Relaxed structures from a DFT study of SiIOH adsorbed on Si-terminated hexagonal MoSi2(10-11)

They can include metastable forms and reference structures, such as a clean host or a free molecule. Learned potentials proposed many of the starting structures, and made any amorphous part.

A slab (HIMo18OSi43), relaxed in rev-vdW-DF2 with the first 27 atoms held:
64
Lattice="10.3614 0 0 -1.1248 10.3002 0 0 0 22.5" pbc="T T F"
Si 4.466 0.665 6
Si 9.451 2.389 6.018
Si 7.545 4.098 6
Si 2.169 5.822 6.018
Si 0.262 7.532 6
Si 5.248 9.255 6.018
Si 1.502 1.751 6.596
Si 4.58 5.184 6.596
Si 7.659 8.617 6.596
Si 7.383 1.099 7.139
Mo 5.476 2.832 7.148
Si 0.1 4.532 7.139
Mo 8.555 6.265 7.148
Si 3.179 7.965 7.139
Mo 1.273 9.699 7.148
Mo 9.818 0.487 7.717
Mo 2.536 3.92 7.717
Mo 5.614 7.354 7.717
Si 3.408 1.566 8.296
Mo 8.417 3.292 8.287
Si 6.487 4.999 8.296
Mo 1.134 6.726 8.287
Si -0.796 8.433 8.296
Mo 4.213 10.159 8.287
Si 0.491 2.657 8.839
Si 3.57 6.09 8.839
Si 6.649 9.524 8.839
Si 1.383 0.362 9.382
Si 6.371 2.106 9.427
Si 4.469 3.804 9.377
Si 9.441 5.523 9.42
Si 7.55 7.24 9.363
Si 2.159 8.968 9.439
Si 8.784 1.484 10.082
Si 1.512 4.895 10.069
Si 4.57 8.351 10.076
Mo 2.343 2.538 10.485
Mo 5.398 5.992 10.494
Mo 8.53 9.421 10.483
Si 4.281 0.843 10.572
Si 7.348 4.271 10.576
Si 0.046 7.658 10.584
Mo 6.738 0.204 11.168
Mo 9.79 3.624 11.193
Mo 2.495 7.075 11.209
Mo 5.256 3.051 11.614
Mo 8.313 6.479 11.583
Mo 1.1 9.883 11.666
Si 0.351 1.279 11.84
Si 6.441 8.128 11.83
Si 3.375 4.71 11.871
Si 7.65 2.446 12.237
Si 3.583 9.36 12.235
Si 0.33 5.741 12.261
Si 8.805 0.106 12.828
Si 3.224 1.723 12.843
Si 1.517 3.422 12.839
Si 6.298 5.165 12.827
Si 9.157 8.545 12.832
Si 4.566 6.913 12.886
Si 1.504 7.976 13.348
O 0.684 6.394 13.956
H -0.089 6.445 14.561
I 2.438 8.585 15.592

A slab (HIMo18OSi43), relaxed in rev-vdW-DF2 with the first 27 atoms held:
64
Lattice="10.3614 0 0 -1.1248 10.3002 0 0 0 22.5" pbc="T T F"
Si 4.466 0.665 6
Si 9.451 2.389 6.018
Si 7.545 4.098 6
Si 2.169 5.822 6.018
Si 0.262 7.532 6
Si 5.248 9.255 6.018
Si 1.502 1.751 6.596
Si 4.58 5.184 6.596
Si 7.659 8.617 6.596
Si 7.383 1.099 7.139
Mo 5.476 2.832 7.148
Si 0.1 4.532 7.139
Mo 8.555 6.265 7.148
Si 3.179 7.965 7.139
Mo 1.273 9.699 7.148
Mo 9.818 0.487 7.717
Mo 2.536 3.92 7.717
Mo 5.614 7.354 7.717
Si 3.408 1.566 8.296
Mo 8.417 3.292 8.287
Si 6.487 4.999 8.296
Mo 1.134 6.726 8.287
Si -0.796 8.433 8.296
Mo 4.213 10.159 8.287
Si 0.491 2.657 8.839
Si 3.57 6.09 8.839
Si 6.649 9.524 8.839
Si 1.395 0.37 9.373
Si 6.371 2.091 9.42
Si 4.459 3.821 9.356
Si 9.439 5.533 9.428
Si 7.547 7.238 9.373
Si 2.164 8.967 9.417
Si 8.772 1.479 10.062
Si 1.482 4.907 10.082
Si 4.566 8.342 10.079
Mo 2.373 2.549 10.507
Mo 5.423 5.989 10.473
Mo 8.5 9.427 10.484
Si 4.264 0.839 10.615
Si 7.348 4.27 10.603
Si 0.059 7.692 10.573
Mo 6.696 0.193 11.144
Mo 9.784 3.618 11.161
Mo 2.492 7.06 11.171
Mo 8.335 6.491 11.61
Mo 1.038 9.885 11.606
Mo 5.281 3.079 11.65
Si 0.278 1.26 11.844
Si 3.385 4.727 11.841
Si 6.469 8.153 11.852
Si 7.7 2.36 12.214
Si 0.362 5.86 12.243
Si 3.457 9.243 12.214
Si 1.431 3.523 12.8
Si 6.3 5.243 12.837
Si 4.561 6.908 12.825
Si 9.359 8.601 12.824
Si 8.737 0.029 12.86
Si 2.803 1.586 12.96
Si 4.879 2.444 14.003
O 5.701 1.216 14.769
H 5.596 1.172 15.735
I 4.188 3.92 15.914

A slab (HIMo18OSi43), relaxed in rev-vdW-DF2 with the first 27 atoms held:
64
Lattice="10.3614 0 0 -1.1248 10.3002 0 0 0 22.5" pbc="T T F"
Si 4.466 0.665 6
Si 9.451 2.389 6.018
Si 7.545 4.098 6
Si 2.169 5.822 6.018
Si 0.262 7.532 6
Si 5.248 9.255 6.018
Si 1.502 1.751 6.596
Si 4.58 5.184 6.596
Si 7.659 8.617 6.596
Si 7.383 1.099 7.139
Mo 5.476 2.832 7.148
Si 0.1 4.532 7.139
Mo 8.555 6.265 7.148
Si 3.179 7.965 7.139
Mo 1.273 9.699 7.148
Mo 9.818 0.487 7.717
Mo 2.536 3.92 7.717
Mo 5.614 7.354 7.717
Si 3.408 1.566 8.296
Mo 8.417 3.292 8.287
Si 6.487 4.999 8.296
Mo 1.134 6.726 8.287
Si -0.796 8.433 8.296
Mo 4.213 10.159 8.287
Si 0.491 2.657 8.839
Si 3.57 6.09 8.839
Si 6.649 9.524 8.839
Si 1.395 0.369 9.372
Si 6.371 2.092 9.416
Si 4.46 3.819 9.361
Si 9.439 5.534 9.427
Si 7.546 7.238 9.373
Si 2.167 8.967 9.418
Si 8.771 1.478 10.059
Si 1.484 4.908 10.083
Si 4.566 8.34 10.078
Mo 2.37 2.549 10.51
Mo 5.421 5.987 10.476
Mo 8.501 9.427 10.484
Si 4.261 0.842 10.626
Si 7.348 4.269 10.603
Si 0.06 7.69 10.572
Mo 6.701 0.194 11.128
Mo 9.78 3.62 11.154
Mo 2.493 7.058 11.177
Mo 8.333 6.493 11.611
Mo 1.034 9.882 11.602
Mo 5.291 3.076 11.654
Si 0.273 1.265 11.843
Si 3.389 4.719 11.85
Si 6.468 8.159 11.855
Si 7.703 2.357 12.213
Si 0.359 5.86 12.242
Si 3.453 9.244 12.218
Si 1.416 3.526 12.797
Si 6.298 5.238 12.838
Si 4.569 6.91 12.829
Si 9.357 8.6 12.826
Si 8.735 0.031 12.859
Si 2.751 1.567 12.974
Si 4.768 2.509 14.001
O 4.471 3.624 15.191
I 5.627 0.512 15.325
H 4.398 3.29 16.101

A slab (HIMo18OSi43), relaxed in rev-vdW-DF2 with the first 27 atoms held:
64
Lattice="10.3614 0 0 -1.1248 10.3002 0 0 0 22.5" pbc="T T F"
Si 4.466 0.665 6
Si 9.451 2.389 6.018
Si 7.545 4.098 6
Si 2.169 5.822 6.018
Si 0.262 7.532 6
Si 5.248 9.255 6.018
Si 1.502 1.751 6.596
Si 4.58 5.184 6.596
Si 7.659 8.617 6.596
Si 7.383 1.099 7.139
Mo 5.476 2.832 7.148
Si 0.1 4.532 7.139
Mo 8.555 6.265 7.148
Si 3.179 7.965 7.139
Mo 1.273 9.699 7.148
Mo 9.818 0.487 7.717
Mo 2.536 3.92 7.717
Mo 5.614 7.354 7.717
Si 3.408 1.566 8.296
Mo 8.417 3.292 8.287
Si 6.487 4.999 8.296
Mo 1.134 6.726 8.287
Si -0.796 8.433 8.296
Mo 4.213 10.159 8.287
Si 0.491 2.657 8.839
Si 3.57 6.09 8.839
Si 6.649 9.524 8.839
Si 1.393 0.374 9.368
Si 6.37 2.099 9.423
Si 4.451 3.804 9.354
Si 9.436 5.525 9.422
Si 7.554 7.233 9.366
Si 2.159 8.972 9.417
Si 8.786 1.467 10.044
Si 1.486 4.911 10.077
Si 4.561 8.333 10.073
Mo 2.346 2.556 10.482
Mo 5.429 5.969 10.536
Mo 8.501 9.424 10.479
Si 4.283 0.828 10.571
Si 0.074 7.707 10.574
Si 7.336 4.262 10.685
Mo 6.713 0.17 11.188
Mo 9.793 3.629 11.153
Mo 2.487 7.074 11.158
Mo 5.212 2.997 11.613
Mo 8.359 6.516 11.609
Mo 1.058 9.92 11.607
Si 0.296 1.278 11.828
Si 3.371 4.714 11.839
Si 6.487 8.161 11.781
Si 0.383 5.84 12.216
Si 3.46 9.292 12.238
Si 7.668 2.323 12.258
Si 3.156 1.705 12.816
Si 1.514 3.477 12.835
Si 4.421 6.964 12.819
Si -0.932 8.609 12.824
Si 7.68 10.287 12.837
Si 6.403 5.699 13.006
Si 5.855 3.567 13.892
O 7.512 2.806 14.069
H 8.257 3.233 14.541
I 5.027 3.531 16.213

A slab (HIMo18OSi43), relaxed in rev-vdW-DF2 with the first 27 atoms held:
64
Lattice="10.3614 0 0 -1.1248 10.3002 0 0 0 22.5" pbc="T T F"
Si 4.466 0.665 6
Si 9.451 2.389 6.018
Si 7.545 4.098 6
Si 2.169 5.822 6.018
Si 0.262 7.532 6
Si 5.248 9.255 6.018
Si 1.502 1.751 6.596
Si 4.58 5.184 6.596
Si 7.659 8.617 6.596
Si 7.383 1.099 7.139
Mo 5.476 2.832 7.148
Si 0.1 4.532 7.139
Mo 8.555 6.265 7.148
Si 3.179 7.965 7.139
Mo 1.273 9.699 7.148
Mo 9.818 0.487 7.717
Mo 2.536 3.92 7.717
Mo 5.614 7.354 7.717
Si 3.408 1.566 8.296
Mo 8.417 3.292 8.287
Si 6.487 4.999 8.296
Mo 1.134 6.726 8.287
Si -0.796 8.433 8.296
Mo 4.213 10.159 8.287
Si 0.491 2.657 8.839
Si 3.57 6.09 8.839
Si 6.649 9.524 8.839
Si 1.39 0.369 9.354
Si 6.359 2.108 9.409
Si 4.455 3.808 9.378
Si 9.444 5.534 9.421
Si 7.545 7.235 9.37
Si 2.161 8.961 9.418
Si 8.757 1.481 10.031
Si 1.495 4.908 10.092
Si 4.566 8.341 10.082
Mo 2.355 2.53 10.536
Mo 5.414 5.991 10.482
Mo 8.485 9.428 10.493
Si 7.348 4.272 10.59
Si 0.057 7.681 10.561
Si 4.259 0.836 10.656
Mo 6.734 0.205 11.083
Mo 9.776 3.637 11.138
Mo 2.498 7.048 11.214
Mo 5.341 3.048 11.633
Mo 8.327 6.492 11.609
Mo 0.99 9.867 11.56
Si 0.225 1.279 11.814
Si 6.451 8.16 11.839
Si 3.409 4.671 11.868
Si 7.733 2.381 12.205
Si 0.352 5.865 12.248
Si 3.363 9.26 12.266
Si 1.371 3.522 12.808
Si 6.311 5.188 12.843
Si 4.583 6.879 12.829
Si 9.351 8.569 12.82
Si 8.735 0.036 12.852
Si 2.418 1.463 13.105
Si 4.697 1.757 13.694
O 3.849 10.18 13.815
H 4.743 9.94 14.152
I 5.361 2.241 16.04
